Relaxed structures from a DFT study of Se on S's site in free-standing monolayer WSSe (Janus 2H)

They can include metastable forms and reference structures, such as a clean host or a free molecule. Learned potentials proposed many of the starting structures, and made any amorphous part.

A slab (S35Se37W36, charge -2), relaxed in r2SCAN+rVV10:
108
Lattice="19.4011 0 0 -9.7005 16.8018 0 0 0 19" pbc="T T F"
Se 3.231 1.868 7.816
Se 6.466 1.867 7.8
Se 9.701 1.867 7.794
Se 12.935 1.867 7.8
Se 16.171 1.867 7.816
Se -1.615 4.666 7.813
Se 1.615 4.666 7.815
Se 4.849 4.668 7.797
Se 8.083 4.668 7.792
Se 11.319 4.668 7.79
Se 14.553 4.668 7.799
Se -3.232 7.467 7.8
Se 0.001 7.464 7.805
Se 3.233 7.467 7.8
Se 6.467 7.468 7.794
Se 9.701 7.468 7.793
Se 12.936 7.468 7.794
Se -4.849 10.269 7.791
Se -1.616 10.268 7.795
Se 1.617 10.268 7.793
Se 4.85 10.27 7.793
Se 8.084 10.27 7.791
Se 11.317 10.27 7.792
Se -6.467 13.07 7.799
Se -3.234 13.069 7.796
Se 0 13.069 7.797
Se 3.235 13.069 7.797
Se 6.467 13.07 7.8
Se 9.701 13.071 7.8
Se -8.085 15.872 7.812
Se -4.854 15.872 7.803
Se -1.617 15.87 7.793
Se 1.618 15.87 7.796
Se 4.855 15.872 7.801
Se 8.086 15.872 7.814
Se 0 1.867 7.871
W 9.699 -0.002 9.488
W 1.642 2.818 9.526
W 4.856 2.808 9.497
W 8.088 2.804 9.488
W 11.314 2.807 9.488
W 14.547 2.805 9.498
W 17.759 2.82 9.526
W -3.235 5.602 9.497
W -0.002 5.603 9.507
W 3.24 5.602 9.497
W 6.467 5.6 9.488
W 9.703 5.597 9.485
W 12.931 5.6 9.488
W -4.852 8.409 9.488
W -1.616 8.407 9.493
W 1.617 8.41 9.493
W 4.853 8.407 9.489
W 8.083 8.407 9.486
W 11.319 8.404 9.486
W -6.464 11.195 9.488
W -3.235 11.199 9.488
W 0.003 11.198 9.489
W 3.232 11.199 9.488
W 6.469 11.195 9.488
W 9.699 11.198 9.488
W -8.082 14.002 9.497
W -4.847 14.004 9.492
W -1.617 14.007 9.489
W 1.618 14.005 9.49
W 4.848 14.007 9.493
W 8.083 13.999 9.497
W -6.464 16.797 9.506
W -3.229 16.797 9.492
W 3.234 16.797 9.493
W 6.461 16.797 9.507
W 9.703 16.77 9.526
S 3.259 1.865 11.032
S 6.475 1.867 11.015
S 9.701 1.868 11.012
S 12.926 1.867 11.015
S 16.143 1.865 11.033
S -1.627 4.691 11.036
S 1.628 4.691 11.034
S 4.859 4.673 11.021
S 8.087 4.67 11.012
S 11.315 4.67 11.014
S 14.544 4.673 11.019
S -3.238 7.475 11.015
S 0.001 7.478 11.021
S 3.238 7.475 11.015
S 6.47 7.469 11.011
S 9.701 7.468 11.008
S 12.933 7.47 11.011
S -4.85 10.269 11.015
S -1.617 10.273 11.015
S 1.618 10.272 11.017
S 4.851 10.269 11.014
S 8.084 10.266 11.014
S 11.318 10.267 11.012
S -6.463 13.061 11.015
S -3.231 13.067 11.013
S 0 13.068 11.011
S 3.232 13.067 11.013
S 6.463 13.061 11.015
S 9.702 13.061 11.017
S -8.069 15.849 11.036
S 8.07 15.849 11.034
S -4.841 15.865 11.022
S -1.614 15.868 11.016
S 1.614 15.869 11.015
S 4.842 15.865 11.025
Se 0 1.867 11.21

A slab (S35Se37W36), relaxed in rev-vdW-DF2:
108
Lattice="19.4273 0 0 -9.7137 16.8245 0 0 0 19" pbc="T T F"
Se 0 1.87 7.842
Se 3.233 1.87 7.791
Se 6.474 1.869 7.773
Se 9.713 1.869 7.769
Se 12.952 1.868 7.773
Se 16.193 1.87 7.791
Se -1.617 4.67 7.791
Se 1.617 4.671 7.791
Se 4.855 4.673 7.775
Se 8.094 4.673 7.768
Se 11.333 4.673 7.768
Se 14.572 4.672 7.776
Se -3.237 7.477 7.773
Se 0 7.473 7.779
Se 3.238 7.477 7.773
Se 6.476 7.478 7.768
Se 9.714 7.478 7.767
Se 12.952 7.477 7.768
Se -4.856 10.282 7.769
Se -1.618 10.281 7.771
Se 1.619 10.281 7.771
Se 4.857 10.282 7.769
Se 8.095 10.283 7.769
Se 11.332 10.283 7.769
Se -6.476 13.087 7.773
Se -3.239 13.087 7.771
Se 0 13.086 7.77
Se 3.239 13.087 7.771
Se 6.476 13.087 7.774
Se 9.714 13.088 7.776
Se -8.097 15.894 7.792
Se -4.861 15.893 7.779
Se -1.621 15.89 7.771
Se 1.62 15.89 7.771
Se 4.861 15.892 7.78
Se 8.097 15.893 7.792
W 3.242 -0.002 9.504
W 6.478 0 9.489
W 9.713 0 9.485
W 12.949 -0.001 9.489
W 1.639 2.817 9.523
W 4.863 2.806 9.493
W 8.096 2.804 9.484
W 11.331 2.804 9.484
W 14.563 2.804 9.494
W 17.787 2.816 9.523
W -3.242 5.614 9.494
W -0.001 5.613 9.504
W 3.242 5.614 9.494
W 6.478 5.61 9.485
W 9.714 5.608 9.482
W 12.95 5.609 9.485
W -4.858 8.414 9.485
W -1.62 8.415 9.489
W 1.62 8.415 9.489
W 4.858 8.414 9.485
W 8.096 8.412 9.482
W 11.333 8.412 9.482
W -6.475 11.215 9.485
W -3.237 11.217 9.485
W 0 11.217 9.485
W 3.238 11.217 9.485
W 6.475 11.215 9.485
W 9.714 11.214 9.486
W -8.091 14.015 9.494
W -4.855 14.019 9.489
W -1.618 14.02 9.485
W 1.618 14.02 9.485
W 4.855 14.018 9.489
W 8.092 14.015 9.494
W 6.472 16.822 9.504
W 9.714 16.802 9.523
S 3.262 1.869 11.047
S 6.484 1.869 11.031
S 9.713 1.869 11.026
S 12.942 1.869 11.031
S 16.164 1.867 11.047
S -1.63 4.697 11.047
S 1.629 4.696 11.047
S 4.864 4.678 11.032
S 8.097 4.675 11.025
S 11.33 4.674 11.025
S 14.564 4.677 11.032
S -3.242 7.485 11.031
S 0 7.489 11.035
S 3.242 7.486 11.031
S 6.478 7.479 11.025
S 9.714 7.478 11.024
S 12.95 7.479 11.025
S -4.856 10.282 11.026
S -1.619 10.285 11.028
S 1.619 10.285 11.028
S 4.857 10.282 11.027
S 8.095 10.279 11.026
S 11.333 10.279 11.025
S -6.471 13.079 11.031
S -3.235 13.084 11.028
S 0 13.086 11.027
S 3.235 13.084 11.028
S 6.471 13.079 11.031
S 9.714 13.078 11.033
S -8.08 15.87 11.047
S -4.848 15.885 11.036
S -1.617 15.889 11.028
S 1.615 15.888 11.028
S 4.848 15.884 11.035
S 8.081 15.87 11.047
Se -0.001 1.87 11.233
